Relaxed crystal structures

B2O2S (R3), relaxed in PBE:
{"group": "R3", "cell": {"a": 14.802, "c": 6.08}, "sites": [["B", "9b", -0.0972, 0.0316, 0], ["B", "9b", -0.2665, 0.0327, -0.0851], ["S", "9b", 0.0352, 0.1428, -0.0009], ["O", "9b", -0.1727, 0.059, 0.0113], ["O", "9b", -0.3785, -0.051, 0.3632]]}

B4O5S (C2), relaxed in PBE:
{"group": "C2", "cell": {"a": 13.231, "b": 11.993, "c": 7.333, "beta": 113.26}, "sites": [["S", "2a", 0, 0.566, 0], ["S", "2b", 0, 0.8952, 0.5], ["B", "4c", -0.1023, 0.4789, 0.0446], ["B", "4c", -0.3895, 0.306, -0.3368], ["B", "4c", -0.2055, 0.3081, -0.0862], ["B", "4c", -0.3126, 0.142, -0.149], ["O", "4c", -0.323, 0.0339, -0.0983], ["O", "4c", -0.1113, 0.3656, 0.0186], ["O", "4c", -0.2144, 0.1966, -0.0471], ["O", "4c", -0.3988, 0.1945, -0.3001], ["O", "4c", -0.2922, 0.362, -0.234]]}

B8O9S3 (P1), relaxed in PBE:
{"group": "P1", "cell": {"a": 10.8, "b": 8.848, "c": 10.74, "alpha": 111.21, "beta": 118.63, "gamma": 109.06}, "sites": [["B", "1a", 0.1221, -0.021, -0.0553], ["B", "1a", -0.0699, 0.1446, -0.0221], ["B", "1a", -0.0427, -0.1154, 0.0892], ["B", "1a", -0.2664, 0.2601, -0.1016], ["B", "1a", -0.1228, -0.3779, 0.1418], ["B", "1a", 0.232, -0.0656, -0.2216], ["B", "1a", 0.4067, -0.0067, -0.2995], ["B", "1a", 0.0885, -0.2361, -0.5328], ["S", "1a", 0.0832, -0.1554, 0.0318], ["S", "1a", 0.0534, 0.1327, -0.0913], ["S", "1a", -0.1288, 0.029, 0.0694], ["O", "1a", 0.225, -0.0329, -0.0919], ["O", "1a", -0.1187, 0.2664, -0.0356], ["O", "1a", -0.0736, -0.1986, 0.1658], ["O", "1a", -0.2461, 0.4392, -0.0305], ["O", "1a", 0.2527, -0.1395, -0.4816], ["O", "1a", 0.0771, -0.2005, -0.4035], ["O", "1a", 0.397, 0.0326, -0.1686], ["O", "1a", 0.5672, 0.0777, -0.2519], ["O", "1a", -0.0648, -0.3746, -0.7119]]}

B2O3 (C2), no spin, relaxed in PBE:
{"group": "C2", "cell": {"a": 12.634, "b": 10.432, "c": 10.568, "beta": 124.85}, "sites": [["B", "4c", 0.0613, 0, 0.145], ["B", "4c", 0.0653, 0.6452, 0.4442], ["B", "4c", 0.0711, 0.851, 0.3235], ["B", "4c", 0.2286, 0.0179, 0.4141], ["O", "2a", 0, 0.0489, 0], ["O", "2b", 0, 0.593, 0.5], ["O", "4c", 0.0116, 0.8943, 0.1737], ["O", "4c", 0.0174, 0.7513, 0.3513], ["O", "4c", 0.1694, 0.5817, 0.4651], ["O", "4c", 0.1704, 0.0612, 0.2644], ["O", "4c", 0.18, 0.9121, 0.444]]}

B4O5S (C2), relaxed in PBE:
{"group": "C2", "cell": {"a": 12.421, "b": 12.297, "c": 9.49, "beta": 122.68}, "sites": [["B", "4c", 0.0672, 0.9169, 0.1576], ["B", "4c", 0.0672, 0.5804, 0.4386], ["B", "4c", 0.0829, 0.7709, 0.3448], ["B", "4c", 0.2438, 0.9518, 0.4471], ["S", "4c", 0.2203, 0.8288, 0.5368], ["O", "2a", 0, 0.9595, 0], ["O", "2b", 0, 0.5339, 0.5], ["O", "4c", 0.0279, 0.821, 0.1915], ["O", "4c", 0.1703, 0.976, 0.2794], ["O", "4c", 0.0283, 0.6773, 0.3538], ["O", "4c", 0.1646, 0.5237, 0.4452]]}

B2O3 (I213), no spin, relaxed in PBE:
{"group": "I2_13", "cell": {"a": 6.91}, "sites": [["B", "8a", 0.3431, 0.3431, 0.3431], ["O", "12b", 0.7353, 0, 0.25]]}
